Relaxed point defects in Cd3ZnTe4 (I-42m)

Each is one defect in a periodic cell, named by the atoms that it adds and removes. Nearby atoms may have rearranged, and its site needn't be the most stable one. Unless it was free, the lattice is the bulk crystal's, which may come from another functional.

One interstitial Li atom (Cd48LiTe64Zn16, charge +1), relaxed in r2SCAN:
129
Lattice="0 -12.9014 -12.8576 -12.9014 0 -12.8576 12.9014 0 -12.8576" pbc="T T T"
Te 1.535 -11.369 -33.688
Cd 3.227 -9.687 -32.136
Te -1.537 -11.379 -30.613
Te 4.925 -11.373 -30.607
Te 1.54 -7.97 -30.615
Cd 0.068 -9.731 -28.99
Te -4.765 -11.219 -27.26
Te 8.146 -11.21 -27.257
Te -1.672 -8.15 -27.276
Te 4.77 -8.143 -27.255
Te 1.709 -4.749 -27.273
Te 1.697 -11.221 -27.247
Cd 6.458 -12.891 -25.708
Zn -3.227 -9.728 -25.72
Zn 3.246 -9.683 -25.724
Li -3.221 -6.466 -25.721
Cd 0.093 -6.455 -25.707
Te -8.15 -11.212 -24.186
Te -1.69 -11.211 -24.173
Te 4.761 -11.211 -24.172
Te 11.206 -11.204 -24.178
Te -4.771 -8.15 -24.162
Te 1.717 -8.164 -24.164
Te 8.151 -8.149 -24.179
Te -1.679 -4.757 -24.163
Te 4.764 -4.758 -24.181
Te 1.7 -1.696 -24.187
Cd 9.678 -12.89 -22.503
Cd 0.007 -9.688 -22.492
Cd 6.458 -9.676 -22.504
Cd 3.246 -6.449 -22.499
Cd 3.227 -0.004 -22.494
Cd -6.516 -9.728 -22.439
Cd -3.227 -6.451 -22.408
Cd 0.066 -3.18 -22.44
Te -4.902 -11.37 -20.825
Te 1.539 -11.371 -20.824
Te 7.984 -11.371 -20.83
Te -7.994 -7.973 -20.82
Te -1.522 -8.005 -20.81
Te 4.919 -7.996 -20.83
Te 11.367 -7.987 -20.834
Te -4.93 -4.898 -20.809
Te 1.546 -4.931 -20.819
Te 7.988 -4.918 -20.833
Te -1.547 -1.536 -20.827
Te 4.92 -1.537 -20.829
Cd -3.228 -9.68 -19.255
Cd 3.225 -9.677 -19.275
Cd 9.681 -9.682 -19.297
Zn -6.452 -6.453 -19.275
Zn 0.001 -6.451 -19.276
Zn 6.452 -6.452 -19.309
Cd -9.675 -3.226 -19.275
Cd -3.222 -3.223 -19.256
Cd 3.228 -3.218 -19.276
Zn 0.006 -0.004 -19.295
Te 4.92 -11.376 -17.751
Te 7.969 -8 -17.767
Te 4.916 -4.936 -17.757
Te 11.389 -4.906 -17.769
Te 7.995 -1.528 -17.753
Te -1.525 -11.376 -17.747
Te -4.92 -7.98 -17.744
Te 1.527 -7.988 -17.746
Te -7.977 -4.917 -17.746
Te -1.529 -4.924 -17.746
Te -4.924 -1.528 -17.746
Te 1.528 -1.532 -17.749
Cd 9.68 -6.452 -16.161
Cd -3.223 -12.893 -16.067
Cd -6.446 -9.678 -16.07
Cd -0.005 -9.676 -16.066
Cd 6.445 -9.688 -16.077
Cd -9.656 -6.457 -16.071
Cd -3.224 -6.452 -16.065
Cd 3.207 -6.447 -16.073
Cd -6.445 -3.228 -16.066
Cd -0.002 -3.227 -16.07
Cd 6.392 -3.181 -16.13
Cd -9.675 0 -16.07
Cd -3.225 -0.011 -16.068
Cd 3.229 -0.004 -16.078
Te 1.69 -11.213 -14.402
Te 4.743 -8.155 -14.415
Te -1.691 -8.144 -14.4
Te -4.756 -4.761 -14.4
Te 1.683 -4.763 -14.397
Te 8.129 -4.76 -14.416
Te -8.139 -1.69 -14.403
Te -1.692 -1.696 -14.4
Te 4.763 -1.688 -14.39
Te 11.218 -1.687 -14.402
Zn -3.224 -9.674 -12.863
Zn 3.211 -9.679 -12.86
Zn -9.659 -3.226 -12.861
Zn -3.224 -3.231 -12.863
Zn 3.21 -3.224 -12.868
Zn 9.68 -3.178 -12.862
Cd 0 -12.89 -12.845
Cd -6.44 -6.452 -12.848
Cd -0.008 -6.453 -12.847
Cd 6.36 -6.451 -12.849
Cd -6.449 -0.014 -12.845
Cd -0.003 -0.015 -12.85
Te 1.692 -8.149 -11.322
Te -1.697 -4.756 -11.321
Te 4.738 -4.741 -11.304
Te -4.753 -1.7 -11.322
Te 1.696 -1.696 -11.318
Te 8.145 -1.694 -11.315
Cd 0 -9.677 -9.644
Cd -3.224 -6.452 -9.648
Cd 3.208 -6.456 -9.642
Cd -6.448 -3.227 -9.644
Cd -0.004 -3.228 -9.647
Cd 6.444 -3.213 -9.634
Cd -3.226 -0.013 -9.646
Cd 3.225 0 -9.642
Te 1.536 -4.909 -7.973
Te -1.529 -1.533 -7.974
Te 4.913 -1.531 -7.966
Zn 0.004 -6.455 -6.453
Cd -3.226 -3.223 -6.44
Zn -6.452 -0.001 -6.434
Zn 0 -0.001 -6.433
Zn 6.452 0 -6.433
Te 1.533 -1.527 -4.893
Cd 0.007 -3.215 -3.22

One interstitial Cu atom (Cd18CuTe24Zn6, charge -1), loosely relaxed in r2SCAN:
49
Lattice="3.2254 -9.6761 -6.4288 3.2254 9.6761 -6.4288 9.6761 -3.2254 6.4288" pbc="T T T"
Cd 6.425 -3.239 -9.678
Cd 9.583 -0.032 -9.595
Cd 6.467 3.22 -9.626
Te 7.95 -4.942 -8.005
Te 11.363 -1.53 -7.965
Te 4.965 4.944 -7.96
Te 4.907 -1.596 -7.944
Te 7.941 1.516 -7.899
Zn 6.262 -6.394 -6.514
Cd 9.635 -3.236 -6.487
Cd 3.257 3.19 -6.493
Cd 3.309 -9.568 -6.438
Zn 6.423 -0.049 -6.385
Cd 3.22 -3.247 -6.334
Zn 12.871 -0.043 -6.302
Te 11.4 -4.888 -4.96
Te 7.638 -7.95 -4.925
Te 7.962 -1.596 -4.872
Te 4.867 1.484 -4.882
Te 7.947 4.89 -4.932
Te 4.896 7.972 -4.916
Te 4.928 -4.874 -4.813
Te 14.443 -1.578 -4.823
Te 11.326 1.522 -4.845
Cd 9.723 -6.779 -3.392
Cd 6.425 3.197 -3.263
Cd 12.901 -3.278 -3.177
Cd 9.641 -0.038 -3.216
Cd 9.606 6.398 -3.225
Cd 6.433 -3.19 -3.059
Cd 3.232 0.005 -3.059
Te 8.231 -4.913 -1.679
Te 1.537 1.839 -1.703
Te 8.189 1.746 -1.604
Te 11.331 4.851 -1.6
Te 11.186 -1.739 -1.544
Te 4.914 -1.51 -1.368
Te 11.15 -8.167 -1.323
Zn 9.837 3.333 -0.183
Zn 9.707 -3.427 -0.07
Cd 6.488 -6.432 -0.036
Zn 3.307 -3.132 -0.041
Cd 6.726 0.325 0.529
Cu 8.448 2.053 1.441
Te 8.147 -1.992 1.462
Te 11.243 1.678 1.457
Te 11.271 -4.752 1.6
Cd 9.283 0.092 3.018
Cd 9.718 -6.483 3.185

One interstitial Ni atom (Cd18NiTe24Zn6, charge +2, atomic moments summing to 1.7 μB), relaxed in r2SCAN:
49
Lattice="3.2254 -9.6761 -6.4288 3.2254 9.6761 -6.4288 9.6761 -3.2254 6.4288" pbc="T T T"
Cd 6.533 -3.147 -9.56
Cd 9.644 -0.004 -9.623
Cd 6.442 3.263 -9.611
Te 11.379 -1.569 -7.994
Te 7.982 1.554 -7.971
Te 7.991 -4.956 -7.948
Te 4.955 -1.471 -7.939
Te 4.888 4.929 -7.931
Cd 9.572 -3.155 -6.497
Cd 3.296 3.121 -6.492
Zn 6.407 -6.438 -6.414
Cd 3.293 -3.141 -6.377
Zn 12.813 -0.066 -6.4
Zn 6.486 0.048 -6.402
Zn 6.454 6.445 -6.416
Te 7.94 -8.033 -4.929
Te 4.907 -4.907 -4.872
Te 7.988 -1.512 -4.854
Te 14.47 -1.48 -4.92
Te 11.399 1.581 -4.93
Te 7.982 4.904 -4.898
Te 4.928 7.985 -4.891
Te 11.439 -4.902 -4.825
Te 4.922 1.527 -4.838
Ni 12.159 -7.189 -3.926
Cd 9.493 -6.439 -3.261
Cd 9.728 0.035 -3.257
Cd 6.435 -3.209 -3.212
Cd 12.986 -3.109 -3.16
Cd 3.227 -0.02 -3.199
Cd 6.476 3.235 -3.218
Cd 12.911 3.221 -3.203
Cd 9.673 6.391 -3.225
Te 11.3 -8.046 -1.627
Te 8.14 1.657 -1.555
Te 8.13 -4.742 -1.545
Te 4.743 -1.709 -1.536
Te 11.181 -1.677 -1.533
Te 1.687 1.664 -1.52
Te 11.207 4.741 -1.523
Zn 9.652 3.196 -0.082
Cd 6.436 -6.438 -0.024
Zn 9.694 -3.261 0
Cd 6.439 -0.028 -0.028
Cd 12.892 6.428 0.013
Te 8.109 -1.75 1.503
Te 11.204 -4.758 1.56
Te 11.214 1.746 1.621
Cd 9.677 -0.186 3.184

One interstitial Ni atom (Cd18NiTe24Zn6, charge +4, atomic moments summing to 1.7 μB), relaxed in r2SCAN:
49
Lattice="3.2254 -9.6761 -6.4288 3.2254 9.6761 -6.4288 9.6761 -3.2254 6.4288" pbc="T T T"
Cd 9.634 -0.019 -9.69
Cd 6.549 -3.187 -9.567
Te 8.01 -4.969 -7.965
Te 4.887 -1.57 -7.966
Te 11.372 -1.493 -8.001
Te 7.986 1.513 -7.983
Te 4.955 4.918 -7.994
Cd 9.693 -3.203 -6.499
Zn 6.475 -0.025 -6.49
Cd 3.22 -9.651 -6.409
Zn 6.447 -6.459 -6.428
Cd 3.23 -3.253 -6.405
Cd 3.402 3.207 -6.444
Te 7.962 -7.979 -4.87
Te 4.943 -4.926 -4.891
Te 11.332 -4.901 -4.898
Te 7.974 -1.571 -4.928
Te 14.439 -1.49 -4.888
Te 4.955 1.455 -4.879
Te 11.396 1.532 -4.893
Te 8.048 4.912 -4.932
Te 4.89 7.941 -4.921
Cd 9.679 -0.024 -3.359
Cd 6.395 3.297 -3.35
Cd 13.018 -3.302 -3.338
Cd 3.272 -6.452 -3.234
Cd 9.682 -6.469 -3.236
Cd 6.464 -3.237 -3.24
Cd 3.228 -0.009 -3.204
Cd 9.597 6.412 -3.165
Te 8.135 -4.793 -1.563
Te 4.758 -1.73 -1.553
Te 11.261 4.8 -1.574
Te 11.195 -8.116 -1.513
Te 11.19 -1.671 -1.483
Te 1.717 1.663 -1.508
Te 8.193 1.656 -1.496
Ni 9.652 -0.037 -0.112
Zn 9.678 -9.676 -0.02
Cd 6.474 -6.505 -0.046
Zn 9.686 -3.379 -0.025
Zn 3.232 -3.24 -0.016
Cd 6.31 -0.003 -0.009
Zn 9.689 3.375 -0.038
Te 11.106 1.576 1.412
Te 8.25 -1.612 1.457
Te 11.234 -4.772 1.564
Cd 9.694 -6.467 3.196
Cd 9.691 0.011 3.369

One interstitial Ni atom (Cd18NiTe24Zn6, charge +1, atomic moments summing to 0.9 μB), loosely relaxed in r2SCAN:
49
Lattice="3.2254 -9.6761 -6.4288 3.2254 9.6761 -6.4288 9.6761 -3.2254 6.4288" pbc="T T T"
Cd 6.502 -3.176 -9.569
Cd 6.444 3.234 -9.635
Te 7.979 -4.923 -7.966
Te 11.368 -1.508 -8.008
Te 7.961 1.52 -7.983
Te 4.906 4.929 -7.965
Te 4.882 -1.534 -7.943
Cd 9.663 -3.185 -6.471
Cd 9.647 3.201 -6.452
Zn 6.448 -6.454 -6.42
Cd 16.092 -3.204 -6.399
Zn 6.449 0 -6.43
Zn 12.878 0.002 -6.436
Cd 3.316 3.213 -6.412
Te 7.976 -8.008 -4.918
Te 4.911 -4.935 -4.892
Te 11.327 -4.844 -4.872
Te 7.969 -1.535 -4.903
Te 14.406 -1.502 -4.874
Te 4.943 1.53 -4.871
Te 11.352 1.533 -4.905
Te 8.019 4.973 -4.931
Te 4.891 7.982 -4.902
Cd 9.668 -6.478 -3.266
Cd 9.62 0.045 -3.255
Cd 6.459 3.309 -3.267
Cd 6.425 -9.667 -3.238
Cd 6.436 -3.224 -3.238
Cd 12.94 -3.22 -3.208
Cd 3.198 0.012 -3.245
Cd 12.869 3.203 -3.215
Te 11.189 -8.153 -1.565
Te 8.103 -4.822 -1.599
Te 4.738 -1.691 -1.586
Te 8.115 1.765 -1.589
Te 11.215 4.803 -1.565
Te 11.106 -1.665 -1.504
Te 1.7 1.667 -1.517
Cd 6.408 0.044 -0.109
Zn 9.58 3.356 -0.064
Cd 12.886 -6.498 -0.004
Zn 9.655 -3.397 -0.041
Zn 3.225 -3.197 -0.015
Ni 10.362 -0.375 0.66
Te 8.184 -1.66 1.395
Te 11.203 -4.801 1.539
Te 11.151 1.815 1.495
Cd 6.456 -3.196 3.213
Cd 9.685 -0.03 3.294

One interstitial Ni atom (Cd18NiTe24Zn6, charge +3, atomic moments summing to 2.4 μB), relaxed in r2SCAN:
49
Lattice="3.2254 -9.6761 -6.4288 3.2254 9.6761 -6.4288 9.6761 -3.2254 6.4288" pbc="T T T"
Cd 9.632 -0.018 -9.678
Cd 6.56 -3.184 -9.554
Te 8.018 -4.971 -7.965
Te 4.891 -1.572 -7.967
Te 11.374 -1.492 -8.001
Te 7.984 1.516 -7.987
Te 4.951 4.918 -7.997
Cd 9.699 -3.203 -6.49
Zn 6.479 -0.025 -6.482
Cd 3.224 -9.653 -6.413
Zn 6.445 -6.461 -6.425
Cd 3.222 -3.259 -6.411
Cd 3.392 3.208 -6.443
Zn 6.451 6.433 -6.436
Te 7.959 -7.983 -4.874
Te 4.938 -4.926 -4.9
Te 11.334 -4.901 -4.893
Te 7.98 -1.569 -4.925
Te 14.447 -1.499 -4.892
Te 4.955 1.461 -4.883
Te 11.392 1.531 -4.894
Te 8.052 4.914 -4.935
Te 4.891 7.944 -4.921
Cd 13.028 -3.306 -3.338
Cd 9.682 -0.024 -3.341
Cd 6.405 3.293 -3.345
Cd 3.268 -6.452 -3.229
Cd 9.671 -6.469 -3.229
Cd 6.461 -3.241 -3.24
Cd 3.223 -0.01 -3.206
Cd 9.603 6.417 -3.16
Te 8.136 -4.784 -1.566
Te 4.748 -1.735 -1.564
Te 11.261 4.797 -1.579
Te 11.185 -8.122 -1.522
Te 11.205 -1.689 -1.495
Te 1.717 1.666 -1.52
Te 8.186 1.66 -1.497
Ni 9.679 -0.027 -0.125
Zn 9.677 -9.679 -0.004
Cd 6.477 -6.504 -0.047
Zn 9.678 -3.362 -0.013
Cd 6.295 -0.009 -0.014
Zn 9.689 3.375 -0.031
Te 8.241 -1.603 1.447
Te 11.111 1.587 1.417
Te 11.23 -4.772 1.553
Cd 9.696 -6.468 3.196
Cd 9.682 0.008 3.365

One interstitial Fe atom (Cd18FeTe24Zn6, charge +2, atomic moments summing to 3.7 μB), relaxed in r2SCAN:
49
Lattice="3.2254 -9.6761 -6.4288 3.2254 9.6761 -6.4288 9.6761 -3.2254 6.4288" pbc="T T T"
Cd 9.65 0.015 -9.642
Cd 6.57 -3.15 -9.527
Te 11.364 -1.479 -7.963
Te 7.99 1.542 -7.955
Te 4.945 4.944 -7.963
Te 8.02 -4.939 -7.931
Te 4.908 -1.533 -7.935
Cd 3.236 -9.627 -6.394
Zn 6.443 -6.437 -6.395
Cd 3.234 -3.236 -6.389
Cd 9.693 -3.182 -6.445
Zn 6.476 0.015 -6.434
Cd 3.373 3.242 -6.41
Zn 6.453 6.455 -6.401
Te 7.972 -7.955 -4.851
Te 4.938 -4.904 -4.871
Te 11.345 -4.88 -4.869
Te 7.975 -1.54 -4.894
Te 14.458 -1.475 -4.871
Te 4.937 1.498 -4.857
Te 11.4 1.559 -4.88
Te 8.04 4.929 -4.902
Te 4.912 7.987 -4.892
Cd 13.038 -3.282 -3.309
Cd 9.687 0.005 -3.322
Cd 6.392 3.316 -3.309
Cd 3.265 -6.427 -3.187
Cd 9.683 -6.446 -3.194
Cd 6.462 -3.219 -3.206
Cd 3.227 0.002 -3.172
Cd 9.588 6.421 -3.109
Te 11.203 -8.111 -1.504
Te 8.145 -4.756 -1.542
Te 4.755 -1.713 -1.535
Te 11.216 -1.671 -1.492
Te 1.722 1.696 -1.511
Te 8.178 1.689 -1.489
Te 11.261 4.808 -1.541
Zn 9.68 -9.665 0.014
Cd 6.479 -6.471 -0.018
Zn 9.682 -3.332 0.022
Cd 6.312 0.013 0.013
Fe 9.704 0.006 0.002
Zn 9.696 3.368 0.005
Te 8.174 -1.655 1.524
Te 11.202 1.705 1.524
Te 11.237 -4.756 1.576
Cd 9.697 -6.444 3.228
Cd 9.686 0.023 3.352

One interstitial Fe atom (Cd18FeTe24Zn6, charge +4, atomic moments summing to 3.7 μB), relaxed in r2SCAN:
49
Lattice="3.2254 -9.6761 -6.4288 3.2254 9.6761 -6.4288 9.6761 -3.2254 6.4288" pbc="T T T"
Cd 9.61 0.016 -9.685
Cd 6.594 -3.096 -9.491
Te 11.339 -1.457 -7.987
Te 7.965 1.547 -7.979
Te 4.931 4.954 -7.992
Te 8.003 -4.94 -7.934
Te 4.866 -1.528 -7.937
Cd 9.691 -3.173 -6.469
Zn 6.464 0.017 -6.473
Zn 6.405 -6.433 -6.434
Cd 3.414 3.221 -6.441
Zn 6.438 6.457 -6.429
Te 7.926 -7.936 -4.864
Te 4.909 -4.898 -4.894
Te 11.32 -4.894 -4.892
Te 7.947 -1.551 -4.927
Te 14.422 -1.455 -4.893
Te 4.929 1.472 -4.862
Te 11.39 1.578 -4.912
Te 8.026 4.934 -4.93
Te 4.876 7.982 -4.926
Cd 13.054 -3.319 -3.375
Cd 9.666 0.012 -3.411
Cd 6.329 3.362 -3.37
Cd 3.247 -6.419 -3.226
Cd 9.648 -6.436 -3.224
Cd 6.433 -3.215 -3.244
Cd 3.197 0 -3.196
Cd 9.525 6.385 -3.092
Te 8.121 -4.737 -1.559
Te 4.727 -1.717 -1.557
Te 11.238 4.797 -1.552
Te 11.179 -8.09 -1.53
Te 11.163 -1.615 -1.497
Te 8.176 1.642 -1.497
Te 1.689 1.684 -1.52
Cd 6.459 -6.467 -0.055
Cd 12.866 -12.845 0.02
Zn 9.665 -9.64 -0.029
Cd 12.873 -6.457 0.025
Zn 9.673 -3.335 -0.008
Cd 6.235 0.025 -0.006
Fe 9.672 0.014 -0.004
Zn 9.667 3.369 -0.022
Te 8.173 -1.608 1.484
Te 11.167 1.648 1.477
Te 11.208 -4.745 1.56
Cd 9.674 -6.437 3.196
Cd 9.667 0.028 3.367

One interstitial Fe atom (Cd18FeTe24Zn6, atomic moments summing to 2 μB), relaxed in r2SCAN:
49
Lattice="3.2254 -9.6761 -6.4288 3.2254 9.6761 -6.4288 9.6761 -3.2254 6.4288" pbc="T T T"
Cd 6.401 -3.289 -9.609
Cd 9.627 -0.049 -9.581
Cd 6.402 3.184 -9.591
Te 7.968 -4.931 -7.927
Te 4.928 -1.565 -7.944
Te 11.327 -1.58 -7.91
Te 7.946 1.5 -7.921
Te 4.855 4.862 -7.92
Zn 6.465 -6.441 -6.365
Cd 3.252 -3.277 -6.449
Cd 9.632 -3.274 -6.36
Zn 6.424 -0.032 -6.377
Zn 12.872 -0.048 -6.383
Cd 9.627 3.194 -6.38
Zn 6.39 6.411 -6.405
Cd 3.33 -9.578 -6.321
Te 4.893 1.508 -4.865
Te 11.318 1.479 -4.853
Te 7.923 4.885 -4.857
Te 7.937 -8.03 -4.824
Te 4.877 -4.963 -4.84
Te 11.312 -4.966 -4.825
Te 7.939 -1.573 -4.845
Te 14.388 -1.587 -4.832
Te 4.88 7.936 -4.84
Cd 6.409 -3.263 -3.179
Cd 12.86 -3.301 -3.153
Cd 9.615 -0.051 -3.157
Cd 3.202 -0.027 -3.201
Cd 6.398 3.189 -3.164
Cd 9.615 -6.479 -3.138
Te 11.544 5.096 -1.873
Te 11.172 -8.187 -1.491
Te 8.082 -4.789 -1.48
Te 4.686 -1.75 -1.522
Te 11.174 -1.735 -1.522
Te 1.746 1.714 -1.509
Te 8.088 1.658 -1.514
Zn 10.112 3.677 -0.431
Zn 9.643 -3.252 0.016
Cd 6.349 -0.011 -0.036
Cd 12.824 -0.058 0.053
Fe 8.806 2.378 0.848
Te 11.255 -4.778 1.483
Te 8.122 -1.64 1.489
Te 11.158 1.649 1.579
Cd 9.785 -6.549 3.102
Cd 6.35 -3.109 3.103
Cd 9.655 -0.047 3.276

One interstitial Fe atom (Cd18FeTe24Zn6, charge +1, atomic moments summing to 2.9 μB), relaxed in r2SCAN:
49
Lattice="3.2254 -9.6761 -6.4288 3.2254 9.6761 -6.4288 9.6761 -3.2254 6.4288" pbc="T T T"
Cd 6.573 -3.248 -9.61
Cd 9.659 0.012 -9.615
Te 4.954 -1.593 -7.959
Te 11.373 -1.506 -7.961
Te 8.042 -4.963 -7.941
Te 7.963 1.528 -7.95
Te 4.949 4.933 -7.939
Cd 3.288 3.222 -6.457
Cd 3.249 -9.639 -6.425
Zn 6.435 -6.418 -6.395
Cd 3.211 -3.213 -6.4
Cd 9.644 -3.152 -6.439
Zn 6.443 -0.003 -6.422
Zn 12.88 0.023 -6.407
Cd 9.64 3.198 -6.408
Zn 6.471 6.46 -6.387
Te 4.93 -4.871 -4.87
Te 7.972 -1.498 -4.85
Te 14.481 -1.467 -4.897
Te 4.905 1.515 -4.877
Te 11.373 1.555 -4.858
Te 8.015 4.933 -4.857
Te 4.924 7.999 -4.886
Te 7.949 -7.946 -4.841
Te 11.294 -4.823 -4.833
Cd 13.107 -3.298 -3.324
Cd 6.464 3.218 -3.267
Cd 3.269 -6.414 -3.192
Cd 9.646 -6.428 -3.171
Cd 6.449 -3.192 -3.181
Cd 3.205 0.014 -3.182
Cd 9.735 -0.017 -3.23
Cd 12.892 3.213 -3.149
Te 11.178 -8.102 -1.496
Te 8.082 -4.777 -1.502
Te 11.227 -1.931 -1.545
Te 4.748 -1.677 -1.516
Te 1.702 1.731 -1.526
Te 11.214 4.802 -1.511
Te 8.165 1.71 -1.422
Fe 10.236 0.158 -0.464
Zn 9.628 -3.343 0.072
Cd 6.361 0.022 0.055
Zn 9.63 3.416 0.075
Te 8.171 -1.651 1.525
Te 11.204 -4.786 1.61
Te 11.125 1.757 1.574
Cd 6.464 -3.188 3.235
Cd 9.635 0.03 3.304

One interstitial Fe atom (Cd18FeTe24Zn6, charge +3, atomic moments summing to 4.4 μB), relaxed in r2SCAN:
49
Lattice="3.2254 -9.6761 -6.4288 3.2254 9.6761 -6.4288 9.6761 -3.2254 6.4288" pbc="T T T"
Cd 9.636 0.016 -9.649
Cd 6.605 -3.106 -9.473
Te 11.366 -1.463 -7.97
Te 7.995 1.546 -7.958
Te 4.956 4.956 -7.971
Te 8.026 -4.945 -7.918
Te 4.893 -1.525 -7.91
Cd 3.228 -9.617 -6.377
Zn 6.43 -6.429 -6.387
Cd 3.221 -3.243 -6.378
Cd 9.712 -3.171 -6.449
Zn 6.504 0.018 -6.435
Cd 3.438 3.222 -6.424
Zn 6.451 6.46 -6.396
Te 4.931 -4.898 -4.869
Te 11.342 -4.894 -4.872
Te 7.977 -1.558 -4.897
Te 14.456 -1.46 -4.867
Te 11.412 1.57 -4.894
Te 8.052 4.932 -4.914
Te 4.9 7.982 -4.894
Te 7.958 -7.947 -4.847
Te 4.949 1.473 -4.843
Cd 13.08 -3.318 -3.35
Cd 9.693 0.009 -3.386
Cd 6.356 3.359 -3.351
Cd 9.673 -6.451 -3.19
Cd 3.275 -6.424 -3.184
Cd 6.458 -3.226 -3.21
Cd 3.219 -0.006 -3.162
Cd 9.546 6.38 -3.058
Te 11.2 -8.103 -1.508
Te 8.146 -4.747 -1.546
Te 4.751 -1.726 -1.54
Te 11.184 -1.623 -1.473
Te 8.201 1.639 -1.478
Te 1.723 1.687 -1.5
Te 11.272 4.801 -1.531
Zn 9.687 -9.663 0.007
Cd 6.485 -6.473 -0.03
Zn 9.686 -3.35 0.017
Cd 6.257 0.019 0.009
Fe 9.693 0.007 0.017
Zn 9.687 3.384 -0.006
Te 8.196 -1.611 1.501
Te 11.183 1.646 1.493
Te 11.231 -4.747 1.578
Cd 9.697 -6.445 3.224
Cd 9.688 0.019 3.398

One interstitial Co atom (Cd18CoTe24Zn6, charge +3, atomic moments summing to 2 μB), loosely relaxed in r2SCAN:
49
Lattice="3.2254 -9.6761 -6.4288 3.2254 9.6761 -6.4288 9.6761 -3.2254 6.4288" pbc="T T T"
Cd 6.431 -0.011 -12.797
Cd 6.439 -3.242 -9.64
Cd 9.539 -0.006 -9.618
Cd 6.426 3.222 -9.602
Te 7.999 -4.951 -7.991
Te 4.888 -1.558 -7.984
Te 11.425 -1.485 -7.995
Te 7.96 1.543 -7.924
Te 4.913 4.917 -7.934
Zn 6.328 -6.344 -6.55
Zn 6.414 -0.03 -6.468
Cd 9.596 -3.295 -6.376
Cd 3.262 -3.18 -6.368
Cd 3.233 3.232 -6.411
Cd 9.667 3.202 -6.389
Zn 6.445 6.446 -6.424
Zn 12.904 -0.013 -6.303
Te 4.894 -4.945 -4.865
Te 11.392 -4.88 -4.895
Te 7.985 -1.515 -4.914
Te 4.907 1.501 -4.907
Te 7.955 4.893 -4.887
Te 4.906 7.953 -4.874
Te 8.092 -8.09 -4.786
Te 14.435 -1.545 -4.831
Te 11.356 1.531 -4.85
Co 9.647 -9.703 -3.308
Cd 6.454 -3.198 -3.257
Cd 3.237 -0.014 -3.253
Cd 6.442 3.168 -3.252
Cd 9.675 -6.304 -3.205
Cd 12.87 -3.197 -3.171
Cd 9.657 -0.006 -3.218
Cd 12.881 3.195 -3.172
Cd 9.66 6.295 -3.192
Te 11.129 -8.21 -1.583
Te 4.73 -1.727 -1.563
Te 8.073 -4.745 -1.513
Te 11.185 -1.659 -1.503
Te 1.699 1.618 -1.504
Te 8.156 1.707 -1.547
Te 11.224 4.74 -1.482
Cd 6.44 -0.012 -0.173
Zn 9.759 -3.327 -0.102
Zn 9.67 3.214 0.012
Te 11.207 1.691 1.547
Te 11.163 -4.787 1.567
Te 8.027 -1.606 1.647
Cd 9.797 -0.013 3.239

One interstitial Co atom (Cd18CoTe24Zn6, charge +1, atomic moments summing to 1.9 μB), loosely relaxed in r2SCAN:
49
Lattice="3.2254 -9.6761 -6.4288 3.2254 9.6761 -6.4288 9.6761 -3.2254 6.4288" pbc="T T T"
Cd 6.394 -3.203 -9.624
Cd 9.614 -0.034 -9.601
Cd 6.392 3.195 -9.602
Te 7.919 -4.913 -7.962
Te 11.318 -1.562 -7.938
Te 4.901 -1.549 -7.923
Te 7.94 1.515 -7.945
Te 4.858 4.887 -7.934
Cd 3.288 -9.581 -6.361
Zn 6.416 -6.424 -6.388
Cd 9.589 -3.233 -6.438
Zn 6.432 -0.003 -6.388
Zn 12.841 -0.036 -6.394
Cd 9.632 3.202 -6.427
Zn 6.399 6.429 -6.421
Te 7.921 -8.01 -4.865
Te 11.325 -4.956 -4.886
Te 7.943 -1.551 -4.85
Te 14.382 -1.56 -4.861
Te 4.896 1.53 -4.863
Te 11.311 1.51 -4.873
Te 7.939 4.898 -4.89
Te 4.877 7.961 -4.879
Te 4.859 -4.946 -4.847
Cd 9.591 -6.499 -3.155
Cd 6.403 -3.251 -3.202
Cd 12.904 -3.278 -3.176
Cd 3.2 -0.012 -3.214
Cd 9.658 -0.044 -3.19
Cd 6.382 3.262 -3.2
Te 11.411 4.99 -1.776
Te 11.162 -8.173 -1.5
Te 8.092 -4.775 -1.521
Te 4.696 -1.727 -1.544
Te 11.177 -1.744 -1.548
Te 1.712 1.721 -1.543
Te 8.108 1.701 -1.528
Zn 9.983 3.576 -0.321
Cd 12.892 -6.482 0.005
Zn 9.644 -3.257 -0.005
Cd 12.856 -0.073 -0.017
Cd 6.335 -0.024 -0.02
Co 8.646 2.227 0.982
Te 11.217 -4.758 1.508
Te 8.119 -1.652 1.482
Te 11.152 1.688 1.525
Cd 9.748 -6.529 3.122
Cd 6.347 -3.126 3.115
Cd 9.616 -0.041 3.267

One interstitial Co atom (Cd18CoTe24Zn6, charge -1), loosely relaxed in r2SCAN:
49
Lattice="3.2254 -9.6761 -6.4288 3.2254 9.6761 -6.4288 9.6761 -3.2254 6.4288" pbc="T T T"
Cd 6.377 -3.31 -9.628
Cd 9.56 -0.089 -9.577
Cd 6.399 3.188 -9.606
Te 7.969 -4.946 -7.956
Te 4.925 -1.58 -7.926
Te 11.305 -1.581 -7.911
Te 7.932 1.505 -7.908
Te 4.895 4.893 -7.923
Zn 6.377 -6.443 -6.455
Cd 3.331 -9.527 -6.412
Cd 3.243 -3.268 -6.394
Cd 9.602 -3.289 -6.341
Zn 12.835 -0.078 -6.32
Zn 6.407 -0.021 -6.35
Te 11.453 -4.967 -4.983
Te 7.924 4.853 -4.916
Te 4.839 7.939 -4.894
Te 7.785 -8.033 -4.847
Te 4.898 -4.942 -4.819
Te 7.93 -1.563 -4.823
Te 14.389 -1.619 -4.813
Te 4.874 1.509 -4.843
Te 11.285 1.481 -4.835
Cd 9.852 -6.716 -3.416
Cd 9.535 6.469 -3.275
Cd 6.425 -3.252 -3.096
Cd 12.83 -3.336 -3.138
Cd 3.214 -0.013 -3.112
Cd 9.57 -0.017 -3.105
Cd 6.452 3.139 -3.143
Te 11.46 4.995 -1.781
Te 8.234 -4.909 -1.661
Te 1.615 1.835 -1.665
Te 11.172 -1.731 -1.512
Te 11.145 -8.212 -1.385
Te 4.832 -1.605 -1.425
Te 8.255 1.82 -1.416
Zn 10.061 3.591 -0.272
Zn 9.648 -3.347 -0.056
Cd 6.485 -6.447 -0.041
Zn 3.239 -3.185 -0.017
Cd 12.835 -0.035 0.055
Cd 6.591 0.22 0.218
Co 8.688 2.28 1.055
Te 11.257 -4.765 1.538
Te 8.101 -1.814 1.492
Te 11.132 1.753 1.456
Cd 9.418 0.156 3.045
Cd 9.757 -6.549 3.124
